Relaxed surfaces of KSbNi2Si2Al2O12 (C2)

Miller indices refer to the conventional cell with roughly a = 5.3 Å, b = 9.2 Å, c = 10.1 Å, beta = 100.0°. A slab's termination, or an adsorbate's site, needn't be the most stable one. Unless it was free, the lattice is the bulk crystal's, which may come from another functional.

A (001) slab (16 Al, 8 K, 16 Ni, 96 O, 8 Sb and 16 Si atoms), relaxed in r2SCAN+U:
160
Lattice="10.7259 0 0 5.3629 9.3429 0 0 0 35.5123" pbc="T T F"
K 5.389 4.667 8.453
K 10.752 4.667 8.453
O 5.141 0.058 9.423
O 10.504 0.058 9.423
O 1.368 2.173 9.418
O 6.73 2.173 9.418
O 4.206 2.525 9.422
O 9.569 2.525 9.422
O 7.892 4.698 9.414
O 13.254 4.698 9.414
O 4.075 6.767 9.442
O 9.438 6.767 9.442
O 6.79 7.04 9.386
O 12.153 7.04 9.386
Si 5.36 1.54 9.916
Si 10.723 1.54 9.916
Si 8.031 6.214 9.927
Si 13.394 6.214 9.927
Al 5.356 7.8 9.928
Al 10.719 7.8 9.928
Al 2.694 3.07 9.969
Al 8.057 3.07 9.969
O 5.35 1.54 11.64
O 10.713 1.54 11.64
O 8.025 6.209 11.636
O 13.388 6.209 11.636
O 5.381 7.827 11.734
O 10.744 7.827 11.734
O 2.843 0.053 11.815
O 8.206 0.053 11.815
O 2.699 3.144 11.757
O 8.062 3.144 11.757
O 5.541 4.715 11.785
O 10.904 4.715 11.785
Sb 4.522 0 12.761
Sb 9.885 0 12.761
Ni 1.835 1.53 12.778
Ni 7.198 1.53 12.778
Ni 4.525 3.21 12.766
Ni 9.888 3.21 12.766
Sb 7.205 4.67 12.773
Sb 12.568 4.67 12.773
Ni 4.524 6.207 12.754
Ni 9.887 6.207 12.754
Ni 7.201 7.889 12.767
Ni 12.564 7.889 12.767
O 0.828 0.045 13.73
O 6.191 0.045 13.73
O 3.523 4.724 13.718
O 8.886 4.724 13.718
O 6.34 3.162 13.801
O 11.703 3.162 13.801
O 9.027 7.823 13.791
O 14.39 7.823 13.791
O 3.699 1.537 13.903
O 9.062 1.537 13.903
O 6.374 6.2 13.897
O 11.737 6.2 13.897
Si 3.684 1.541 15.615
Si 9.046 1.541 15.615
Al 6.354 3.103 15.598
Al 11.717 3.103 15.598
Si 6.362 6.212 15.613
Si 11.725 6.212 15.613
Al 9.035 7.773 15.587
Al 14.398 7.773 15.587
O 3.986 0.046 16.111
O 9.349 0.046 16.111
O 2.23 2.015 16.089
O 7.593 2.015 16.089
O 4.806 2.564 16.123
O 10.169 2.564 16.123
O 6.672 4.721 16.112
O 12.035 4.721 16.112
O 4.908 6.683 16.086
O 10.271 6.683 16.086
O 7.484 7.239 16.11
O 12.847 7.239 16.11
K 6.367 9.338 17.75
K 11.73 9.338 17.75
K 3.684 4.667 17.762
K 9.047 4.667 17.762
O 3.379 0.05 19.399
O 8.742 0.05 19.399
O 5.144 2.012 19.425
O 10.507 2.012 19.425
O 2.568 2.569 19.402
O 7.931 2.569 19.402
O 6.065 4.718 19.401
O 11.428 4.718 19.401
O 7.821 6.687 19.423
O 13.184 6.687 19.423
O 5.245 7.236 19.388
O 10.608 7.236 19.388
Si 3.69 1.542 19.898
Si 9.053 1.542 19.898
Al 6.379 3.102 19.925
Al 11.742 3.102 19.925
Si 6.368 6.213 19.896
Si 11.731 6.213 19.896
Al 9.061 7.776 19.914
Al 14.424 7.776 19.914
O 3.678 1.529 21.615
O 9.041 1.529 21.615
O 6.352 6.209 21.608
O 11.715 6.209 21.608
O 6.387 3.152 21.721
O 11.75 3.152 21.721
O 9.075 7.834 21.711
O 14.438 7.834 21.711
O 1.166 0.053 21.794
O 6.529 0.053 21.794
O 3.859 4.717 21.782
O 9.222 4.717 21.782
Sb 2.847 0 22.739
Sb 8.21 0 22.739
Ni 2.85 3.218 22.745
Ni 8.213 3.218 22.745
Ni 8.214 6.202 22.734
Ni 13.577 6.202 22.734
Ni 5.528 7.881 22.746
Ni 10.89 7.881 22.746
Ni 5.527 1.536 22.757
Ni 10.89 1.536 22.757
Sb 5.528 4.673 22.751
Sb 10.891 4.673 22.751
O 4.511 0.045 23.727
O 9.874 0.045 23.727
O 7.208 4.725 23.697
O 12.571 4.725 23.697
O 4.67 3.156 23.777
O 10.033 3.156 23.777
O 7.353 7.816 23.754
O 12.715 7.816 23.754
O 2.027 1.538 23.875
O 7.39 1.538 23.875
O 4.701 6.212 23.872
O 10.064 6.212 23.872
Al 7.358 7.742 25.543
Al 12.721 7.742 25.543
Si 2.021 1.543 25.584
Si 7.384 1.543 25.584
Al 4.696 3.128 25.583
Al 10.059 3.128 25.583
Si 4.692 6.212 25.596
Si 10.055 6.212 25.596
O 2.158 0.027 26.097
O 7.521 0.027 26.097
O 5.978 2.098 26.069
O 11.341 2.098 26.069
O 3.262 2.367 26.126
O 8.625 2.367 26.126
O 4.908 4.73 26.09
O 10.271 4.73 26.09
O 8.686 6.847 26.094
O 14.048 6.847 26.094
O 5.847 7.195 26.091
O 11.21 7.195 26.091
K 10.025 9.339 27.056
K 15.388 9.339 27.056

A (11-1) slab (12 Al, 6 K, 12 Ni, 72 O, 6 Sb and 12 Si atoms), relaxed in r2SCAN+U with the first 44 atoms held:
120
Lattice="10.7727 0 0 -3.5517 10.4757 0 0 0 29.0166" pbc="T T F"
Si 1.291 0.565 12.209
Si 6.677 0.565 12.209
Al -1.404 5.139 12.378
Al 3.982 5.139 12.378
O 2.738 1.187 12.497
O 8.124 1.187 12.497
O -2.259 9.413 12.746
O 3.128 9.413 12.746
O 0.148 1.344 13.02
O 5.534 1.344 13.02
Ni -0.394 8.298 12.978
Ni 4.992 8.298 12.978
O 1.414 7.424 13.388
O 6.801 7.424 13.388
Al 3.974 1.015 13.683
Al 9.36 1.015 13.683
O -1.097 5.13 14.072
O 4.289 5.13 14.072
O 0.461 9.769 14.198
O 5.847 9.769 14.198
K 1.283 3.549 14.504
K 6.67 3.549 14.504
Sb 2.205 8.786 14.501
Sb 7.591 8.786 14.501
O -1.438 7.691 14.799
O 3.948 7.691 14.799
O 3.646 1.98 15.07
O 9.032 1.98 15.07
Si -1.426 6.062 15.331
Si 3.96 6.062 15.331
O -2.306 10.133 15.568
O 3.081 10.133 15.568
O 2.511 5.737 15.937
O 7.898 5.737 15.937
Ni -0.516 9.262 15.989
Ni 4.87 9.262 15.989
O 1.316 8.264 16.244
O 6.702 8.264 16.244
O -0.294 5.923 16.453
O 5.092 5.923 16.453
Si 3.961 1.984 16.639
Si 9.347 1.984 16.639
Al 1.266 6.558 16.807
Al 6.652 6.558 16.807
O 0.249 7.883 8.258
O 5.635 7.884 8.258
O 1.919 10.026 8.265
O 7.305 10.026 8.265
O -0.576 10.444 8.749
O 4.81 10.444 8.75
Ni 2.283 5.473 8.838
Ni 7.67 5.473 8.838
Si 0.608 9.376 8.86
Si 5.995 9.376 8.86
O -1.291 5.622 9.08
O 4.096 5.623 9.08
Al -2.133 10.025 9.332
Al 3.253 10.026 9.332
O 1.6 3.864 9.539
O 6.986 3.864 9.539
Sb -0.542 7.152 9.901
Sb 4.844 7.152 9.901
O -2.114 8.312 9.864
O 3.272 8.313 9.864
K 3.956 2.26 10.078
K 9.343 2.26 10.078
O 1.221 6.216 10.435
O 6.607 6.216 10.435
O 0.57 8.797 10.546
O 5.956 8.797 10.546
O 0.962 0.566 10.648
O 6.348 0.566 10.648
Si 1.24 4.554 10.955
Si 6.627 4.554 10.955
Ni 2.227 7.84 11.506
Ni 7.614 7.84 11.506
O -0.183 4.2 11.57
O 5.203 4.2 11.57
O -1.229 6.848 11.794
O 4.158 6.848 11.794
O 2.427 4.484 12.021
O 7.813 4.484 12.021
O 0.046 2.583 16.858
O 5.431 2.584 16.858
O 3.896 0.342 17.13
O 9.282 0.342 17.13
O 2.852 2.872 17.377
O 8.239 2.872 17.377
Ni -3.124 9.744 17.497
Ni 2.262 9.744 17.496
Al 1.295 2.567 18.059
Al 6.682 2.567 18.059
O -1.426 8.807 18.165
O 3.961 8.807 18.165
O 1.373 0.796 18.485
O 6.759 0.795 18.483
O 1.605 6.523 18.469
O 6.989 6.523 18.47
Sb -0.45 10.386 19.047
Sb 4.936 10.386 19.047
O 1.113 9.086 19.087
O 6.499 9.086 19.087
O 0.963 3.163 19.641
O 6.35 3.161 19.642
K 3.819 4.417 19.596
K 9.204 4.418 19.595
Si 1.122 7.477 19.67
Si 6.508 7.478 19.67
O 4.009 1.378 19.804
O 9.394 1.378 19.804
Al -1.66 8.149 20.083
Al 3.726 8.15 20.083
Ni 0.458 1.429 20.179
Ni 5.846 1.426 20.18
O -0.327 7.071 20.208
O 5.059 7.074 20.211
O -1.352 9.78 20.635
O 4.031 9.782 20.634
O 2.311 7.45 20.737
O 7.698 7.449 20.736

A (001) slab (8 Al, 4 K, 8 Ni, 48 O, 4 Sb and 8 Si atoms), relaxed in r2SCAN+U with the first 46 atoms held:
80
Lattice="5.3864 0 0 -0.0467 9.3023 0 0 0 35.5123" pbc="T T F"
Ni 2.182 0.872 12.768
Ni 4.974 2.361 12.768
Sb 2.253 3.923 12.768
Ni 4.852 5.523 12.768
Ni 2.258 7.012 12.768
Sb 4.923 8.574 12.768
O 0.374 0.748 13.726
O 3.043 5.399 13.726
O 3.142 2.423 13.797
O 0.426 7.074 13.797
O 0.509 3.974 13.901
O 3.179 8.625 13.901
Al 3.192 2.407 15.593
Si 0.498 3.965 15.615
Al 0.475 7.058 15.593
Si 3.168 8.616 15.615
O 2.885 0.797 16.119
O 4.752 2.939 16.09
O 1.946 3.487 16.109
O 0.168 5.448 16.119
O 2.035 7.59 16.09
O 4.616 8.138 16.109
K 0.505 0.868 17.756
K 3.175 5.519 17.756
O 3.528 0.807 19.422
O 1.64 2.953 19.403
O 4.436 3.499 19.393
O 0.812 5.458 19.422
O 4.31 7.605 19.403
O 1.72 8.151 19.393
Al 3.201 2.422 19.919
Si 0.497 3.963 19.898
Al 0.484 7.073 19.919
Si 3.167 8.614 19.898
O 0.495 3.949 21.611
O 3.165 8.6 21.611
O 3.162 2.457 21.715
O 0.445 7.108 21.715
O 0.542 1.041 21.787
O 3.212 5.693 21.787
Ni 4.139 0.906 22.744
Sb 1.418 2.468 22.744
Ni 4.017 4.068 22.744
Ni 1.423 5.558 22.744
Sb 4.088 7.12 22.744
Ni 1.3 8.72 22.744
K 1.316 2.32 8.449
O 2.639 0.227 9.416
O 4.2 2.277 9.425
O 2.516 4.456 9.429
O -0.02 4.779 9.382
O 1.547 6.903 9.446
O 5.252 9.241 9.408
Si 4.045 0.763 9.928
Si 1.336 5.416 9.916
Al 1.322 8.502 9.939
Al 4.036 3.903 9.96
O 4.045 0.757 11.638
O 1.328 5.396 11.639
O 4.003 3.913 11.75
O 1.279 8.563 11.743
O 1.381 2.495 11.794
O 4.047 7.15 11.811
O 2.207 3.941 23.72
O 4.879 8.595 23.7
O 2.304 0.966 23.769
O 4.983 5.618 23.763
O 5.053 2.525 23.873
O 2.352 7.165 23.875
Al 2.338 0.927 25.573
Si 5.037 2.514 25.583
Al 5.048 5.635 25.552
Si 2.349 7.165 25.598
O 3.771 1.707 26.086
O 1.043 1.935 26.086
O 4.9 4.019 26.119
O 1.182 6.186 26.067
O 3.713 6.522 26.11
O 2.12 8.638 26.106
K 2.369 4.044 27.052

A (110) slab (16 Al, 8 K, 16 Ni, 96 O, 8 Sb and 16 Si atoms), relaxed in r2SCAN+U with the first 84 atoms held:
160
Lattice="5.3864 0 0 1.6702 20.1633 0 0 0 33.9699" pbc="T T F"
K 4.01 1.006 12.202
K 4.845 11.088 12.202
O 2.482 9.431 12.382
O 3.317 19.512 12.382
Ni 3.093 6.158 12.96
O 4.882 7.125 12.955
Ni 3.928 16.239 12.96
O 5.717 17.206 12.955
O 1.261 5.149 13.17
O 2.096 15.23 13.17
Al 1.311 3.369 13.413
Al 2.146 13.451 13.413
O 2.87 2.954 14.011
O 3.705 13.036 14.011
Al 2.154 9.172 14.052
Al 2.989 19.254 14.052
O 2.115 7.4 14.346
O 2.951 17.481 14.346
Sb 5.758 6.383 14.506
O 5.98 9.759 14.503
Sb 6.593 16.465 14.506
O 6.815 19.841 14.503
O 5.451 3.014 14.556
O 6.286 13.096 14.556
O 4.014 5.269 14.719
O 4.849 15.351 14.719
Si 4.003 3.572 14.957
O 3.39 9.848 15.042
Si 4.838 13.654 14.957
O 4.225 19.929 15.042
Si 4.837 9.416 15.574
Si 5.672 19.497 15.574
O 4.835 7.718 15.807
O 5.67 17.8 15.807
O 1.162 5.649 16.104
Ni 2.97 6.614 16.089
O 1.997 15.73 16.104
Ni 3.806 16.696 16.089
O 3.673 3.288 16.498
O 4.508 13.369 16.498
K 1.293 1.678 16.804
K 2.128 11.759 16.804
O 4.317 0.02 16.985
O 5.152 10.102 16.985
Ni 5.763 6.829 17.562
O 2.165 7.796 17.558
Ni 6.598 16.911 17.562
O 3.001 17.878 17.558
O 3.931 5.82 17.772
O 4.766 15.902 17.772
Al 3.98 4.04 18.016
Al 4.815 14.122 18.016
O 5.54 3.625 18.613
O 6.375 13.707 18.613
Al 4.824 9.843 18.655
Al 5.659 19.925 18.655
O 4.785 8.071 18.948
O 5.62 18.152 18.948
O 2.429 0.349 19.106
Sb 3.041 7.054 19.108
O 3.264 10.431 19.106
Sb 3.877 17.136 19.108
O 2.735 3.685 19.158
O 3.57 13.767 19.158
O 1.298 5.94 19.322
O 2.133 16.022 19.322
O 5.225 0.437 19.645
Si 1.286 4.243 19.56
O 6.06 10.519 19.645
Si 2.121 14.325 19.56
Si 1.285 0.005 20.176
Si 2.12 10.087 20.176
O 2.118 8.389 20.409
O 2.954 18.471 20.409
O 3.832 6.32 20.707
Ni 5.64 7.285 20.691
O 4.667 16.402 20.707
Ni 6.475 17.367 20.691
O 0.957 3.959 21.1
O 1.792 14.04 21.1
K 3.963 2.349 21.407
K 4.798 12.43 21.407
O 1.6 0.691 21.587
O 2.435 10.773 21.587
O 1.872 6.825 8.179
O 4.837 10.62 8.334
O 3.963 4.883 8.429
Ni 5.682 5.861 8.394
O 3.004 16.109 8.37
O 5.066 14.118 8.63
Ni 1.367 15.143 8.582
Al 5.073 12.205 8.971
O 4.647 7.306 9.255
Al 4.665 9.223 9.324
O 5.497 2.695 9.422
O 1.364 12.214 9.385
Sb 3.015 6.262 9.552
O 5.709 16.622 9.557
Al 4.106 3.656 9.682
O 3.011 9.206 9.838
Sb 4.044 15.388 9.781
Al 5.701 18.321 9.822
O 2.781 2.62 9.967
O 1.339 4.885 10.041
O 4.222 19.077 9.964
O 3.87 12.439 10.236
Si 1.333 3.182 10.322
O 2.263 14.506 10.288
O 1.643 19.177 10.358
Si 2.333 12.794 10.479
O 5.85 9.212 10.634
O 3.969 5.09 10.99
Si 1.981 8.871 10.981
Si 3.049 18.708 11.013
O 2.132 7.138 11.195
O 3.02 17.058 11.23
Ni 5.748 6.064 11.449
O 4.809 15.044 11.51
Ni 6.602 15.963 11.511
O 0.958 2.795 11.84
O 1.852 12.543 11.978
Ni 3.879 17.577 22.145
O 5.676 18.547 22.097
Ni 3.007 7.45 22.272
O 2.036 16.574 22.335
O 1.076 6.436 22.379
Al 1.267 4.626 22.646
O 4.644 8.719 22.643
Al 2.077 14.804 22.647
O 2.864 4.233 23.144
Al 1.964 10.392 23.211
Al 1.22 0.442 23.261
O 3.616 14.365 23.285
O 1.931 8.612 23.458
O 5.785 10.988 23.541
O 2.887 18.834 23.478
O 5.002 0.93 23.674
O 6.194 14.417 23.745
Sb 6.521 17.835 23.707
O 5.445 4.137 23.771
O 4.819 16.68 23.805
O 4.015 6.448 23.904
Si 4.605 9.99 23.926
Sb 5.762 7.533 23.966
Si 4.009 4.701 24.16
O 3.291 10.819 24.192
O 2.434 1.109 24.278
Si 4.761 14.985 24.253
Si 3.891 0.624 24.843
O 5.436 19.063 24.893
Ni 3.778 17.884 25.024
O 4.971 8.912 25.109
O 2.068 17.062 25.195
O 1.127 6.553 25.384
O 3.616 4.699 25.719
Ni 2.923 6.42 25.674
O 4.535 14.96 25.805
O 4.255 1.263 26.229
K 1.184 2.533 26.158
K 1.93 14.661 26.267

A (13-2) slab (12 Al, 6 K, 12 Ni, 72 O, 6 Sb and 12 Si atoms, net moment 0.1 μB), relaxed in r2SCAN+U with the first 57 atoms held:
120
Lattice="9.3024 0 0 -1.4777 10.9622 0 0 0 30.9622" pbc="T T F"
Si 5.384 4.745 12.138
Al 8.494 4.766 12.131
O 5.357 8.916 12.118
O 2.38 9.016 12.165
O -0.721 9.139 12.184
O 0.263 0.781 12.574
O 6.878 4.446 12.628
O 4.366 0.809 12.682
K 2.289 2.793 13.019
O 6.871 1.173 13.412
O 4.369 4.767 13.379
O 0.263 4.802 13.479
O 3.865 7.501 13.803
O 7.1 7.593 13.833
Si 5.386 0.848 13.914
Al 8.479 0.825 13.917
O 0.705 7.42 13.877
Sb -0.78 8.83 14.24
Ni 5.472 8.795 14.162
Ni 2.309 8.839 14.258
Si 0.72 5.861 14.589
Al 3.83 5.882 14.582
O 0.692 10.032 14.569
O 7.018 10.132 14.616
O 3.917 10.255 14.635
O 4.901 1.897 15.025
O 9.003 1.925 15.133
O 2.213 5.562 15.079
K 6.927 3.909 15.469
O -0.296 5.883 15.829
O 2.206 2.289 15.863
O 4.901 5.918 15.93
O 5.343 8.536 16.328
O -0.8 8.617 16.253
O 2.435 8.709 16.284
Al 3.815 1.942 16.368
Si 0.721 1.964 16.365
Ni 0.807 9.911 16.612
Sb 3.858 9.947 16.691
Ni 6.947 9.955 16.709
O 6.808 0.187 17.02
Al -0.835 6.998 17.033
Si 5.357 6.977 17.04
O 3.831 0.286 17.067
O 0.73 0.409 17.086
O 0.236 3.013 17.476
O 6.851 6.679 17.53
O 4.338 3.041 17.584
K 2.262 5.025 17.92
O 6.844 3.406 18.314
O 4.342 6.999 18.28
O 0.236 7.034 18.38
O 3.838 9.733 18.704
O 7.073 9.826 18.735
Si 5.359 3.08 18.816
Al 8.452 3.058 18.818
O 0.678 9.652 18.778
O 2.788 8.763 7.89
K 1.891 0.639 8.371
O 0.238 2.547 8.515
Ni 2.132 7.034 8.52
O 5.204 10.087 8.612
O 0.611 5.296 8.821
O 6.987 5.524 8.775
O 3.647 5.871 8.892
Si 3.703 9.526 8.931
Ni 5.433 6.587 9.322
Sb -0.829 6.519 9.392
Si 0.61 3.699 9.501
K 7.158 2.002 9.564
O 0.612 7.826 9.569
O 6.952 7.895 9.813
O 3.045 10.641 9.893
O 4.308 8.294 9.969
Al 6.095 9.43 9.976
O 2.093 3.626 10.165
Al 3.248 4.879 10.269
O 7.331 10.581 10.345
O -0.444 3.807 10.752
O 2.118 0.049 10.938
O 4.676 4.017 10.899
O 2.586 6.321 11.387
O -0.75 6.411 11.386
Al 2.271 10.711 11.447
O 5.413 6.361 11.514
Si -0.826 10.675 11.475
Ni 0.84 7.672 11.664
Sb 3.876 7.697 11.828
Ni 7.001 7.659 11.881
Ni 6.91 0.11 19.01
Sb 0.679 0.12 19.114
Ni 3.775 0.138 19.153
O 2.142 1.325 19.426
O 8.485 1.399 19.453
O 5.338 1.535 19.532
Si 0.699 8.079 19.492
Al 3.803 8.112 19.538
O 2.178 7.772 19.938
O -0.255 4.107 20.021
O 4.819 4.108 19.964
O -0.362 8.069 20.729
O 5.488 10.798 20.94
O 2.128 4.467 21.044
O 4.686 8.271 21.03
Al 3.617 3.738 21.117
K 7.171 5.714 21.1
O -0.841 10.812 21.144
O 2.302 10.921 21.121
Ni 2.214 1.24 21.467
Ni 8.363 1.355 21.519
Si 0.567 4.043 21.455
Al 8.037 9.196 21.573
Sb 5.319 0.973 21.718
O 0.673 2.419 21.863
Si 5.204 9.478 21.949
O 6.7 2.198 22.106
O 3.847 2.34 22.09
O -0.142 4.972 22.494
O 6.661 9.012 22.529
O 4.237 10.34 22.95

A (131) slab (20 Al, 10 K, 20 Ni, 120 O, 10 Sb and 20 Si atoms), relaxed in r2SCAN+U with the first 86 atoms held:
200
Lattice="9.3024 0 0 -2.8743 21.1682 0 0 0 29.3608" pbc="T T F"
Ni 2.363 4.835 12.149
Sb 8.577 4.842 12.13
K 5.53 10.133 12.134
Sb 2.488 15.426 12.13
Ni 5.577 15.419 12.149
K -0.558 20.717 12.134
Si 5.411 1.564 12.857
Al 8.522 1.584 12.867
Si -0.677 12.148 12.857
Al 2.433 12.168 12.867
O 6.905 1.009 13.002
O 8.142 8.094 12.955
O 0.817 11.593 13.002
O 2.053 18.679 12.955
O 2.942 8.04 13.052
O 6.156 18.624 13.052
O 0.746 5.478 13.202
O 3.96 16.062 13.202
O 7.072 5.517 13.305
O 0.984 16.101 13.305
O 5.397 3.18 13.427
O 8.557 3.29 13.43
O 3.971 5.593 13.404
O -0.692 13.764 13.427
O 2.468 13.874 13.43
O -2.117 16.177 13.404
O 2.489 3.335 13.517
O 5.703 13.919 13.517
O 4.396 0.718 13.764
O 5.447 7.794 13.83
O 7.61 11.302 13.764
O -0.641 18.379 13.83
O 0.29 0.674 13.861
O 3.504 11.258 13.861
Si 3.962 7.212 13.965
Al 7.056 7.194 13.952
Si -2.126 17.796 13.965
Al 0.967 17.778 13.952
Ni 0.861 3.971 14.587
Ni 4.075 14.555 14.587
Sb 3.912 3.942 14.669
Ni 7.001 3.936 14.688
K 0.865 9.233 14.673
Ni 0.913 14.52 14.688
Sb 7.126 14.526 14.669
K 4.079 19.817 14.673
Si 0.747 0.665 15.395
Al 3.857 0.684 15.405
Si 3.961 11.249 15.395
Al 7.071 11.268 15.405
O 2.24 0.109 15.54
O 3.477 7.195 15.494
O 5.454 10.693 15.54
O 6.691 17.779 15.494
O 7.58 7.14 15.591
O 1.491 17.724 15.591
O 5.384 4.578 15.741
O -0.704 15.162 15.741
O 2.407 4.617 15.843
O 5.621 15.202 15.843
O 8.609 4.693 15.943
O 2.52 15.277 15.943
O 0.732 2.28 15.966
O 3.892 2.39 15.969
O 3.946 12.865 15.966
O 7.106 12.974 15.969
O 7.127 2.435 16.055
O 1.039 13.019 16.055
O 2.945 10.403 16.303
O 6.159 20.987 16.303
O 0.782 6.895 16.369
O -1.161 10.358 16.399
O 3.996 17.479 16.369
O 2.054 20.942 16.399
Si -0.703 6.312 16.504
Al 2.391 6.294 16.49
Si 2.511 16.896 16.504
Al 5.605 16.878 16.49
Ni 5.499 3.072 17.126
Ni -0.589 13.656 17.126
Ni 2.336 3.036 17.226
Sb 8.55 3.043 17.207
K 5.503 8.333 17.211
Sb 2.461 13.627 17.207
Ni 5.55 13.62 17.226
K -0.585 18.917 17.211
O 6.739 3.326 8.028
O 0.651 13.91 8.028
Si 5.296 3.882 8.262
O 5.113 5.443 8.278
Si -0.792 14.467 8.263
O -0.975 16.027 8.278
O 2.458 5.807 8.488
O 5.672 16.391 8.488
O 8.449 5.59 8.634
O 2.36 16.174 8.634
O 4.27 2.774 8.658
O 7.484 13.358 8.658
O -0.088 2.685 8.962
Al 8.036 3.965 9.019
O 3.126 13.27 8.962
Al 1.948 14.549 9.019
Ni 0.876 5.842 9.582
Ni 4.09 16.426 9.582
K 6.925 0.501 9.692
Sb 3.822 6.304 9.716
Ni 7.198 6.753 9.666
K 0.836 11.085 9.692
Sb -2.267 16.888 9.716
Ni 1.11 17.337 9.666
O 3.526 8.248 10.057
O 6.74 18.832 10.057
O 2.216 1.928 10.341
Si 0.712 2.454 10.332
O 7.588 8.616 10.312
O 5.43 12.512 10.341
Si 3.926 13.038 10.332
O 1.499 19.2 10.312
Al 3.789 2.624 10.358
Al 7.003 13.208 10.358
O 5.505 6.45 10.717
O -0.583 17.034 10.717
O 7.317 4.104 10.815
O 1.229 14.689 10.815
O 3.93 4.332 10.856
O 7.144 14.916 10.856
O 0.764 4.037 10.965
O 2.226 6.345 10.999
O -0.576 6.492 11.024
O 3.978 14.621 10.965
O 5.44 16.929 10.999
O 2.639 17.076 11.024
O -0.191 1.484 11.255
O 4.907 1.655 11.313
O 0.809 8.81 11.29
O 3.023 12.068 11.255
O -1.182 12.239 11.313
O 4.023 19.395 11.29
Al 2.382 8.063 11.404
Si -0.671 8.152 11.427
Al 5.596 18.647 11.404
Si 2.543 18.736 11.427
Ni 5.52 4.891 11.96
Ni -0.569 15.475 11.96
Si -0.625 10.414 17.909
Si 2.59 20.999 17.909
O 8.072 6.375 18.004
Al 2.43 10.299 17.956
O 1.983 16.959 18.004
Al 5.644 20.883 17.956
O 0.785 9.672 18.102
O 3.999 20.256 18.102
O 5.598 1.468 18.235
O 2.951 6.154 18.151
O -0.49 12.052 18.235
O 6.164 16.738 18.151
O 8.471 1.462 18.333
O 7.026 3.731 18.326
O 2.383 12.046 18.333
O 0.937 14.315 18.326
O 2.413 1.424 18.38
O 3.919 3.666 18.417
O 5.627 12.008 18.38
O 7.133 14.25 18.417
O 0.468 3.817 18.607
O 3.682 14.402 18.607
O 5.44 5.931 18.921
O -0.648 16.516 18.921
Si 4 5.24 18.993
Al 7.066 5.399 19.001
Si -2.089 15.824 18.993
Al 0.978 15.983 19.001
O 7.581 10.166 19.13
O 1.493 20.75 19.13
O 3.482 9.863 19.235
O -2.606 20.447 19.234
Sb 3.966 1.532 19.549
Sb 7.181 12.117 19.549
Ni 0.767 1.161 19.615
Ni 3.981 11.745 19.615
Ni 6.978 2.087 19.654
Ni 0.89 12.671 19.654
K 1.674 7.719 19.966
K 4.885 18.302 19.965
Si -0.178 3.942 20.298
Si 3.037 14.526 20.298
O 7.982 5.053 20.415
O 1.893 15.637 20.415
O 3.585 5.086 20.56
O 6.799 15.67 20.56
O 5.347 2.096 20.718
O 8.684 2.432 20.661
O -0.741 12.681 20.718
O 2.596 13.017 20.661
O 2.611 2.104 20.893
O 5.825 12.688 20.893
Al 2.581 3.815 21.054
Al 5.795 14.399 21.054
O 1.037 4.449 21.222
O 4.251 15.033 21.222
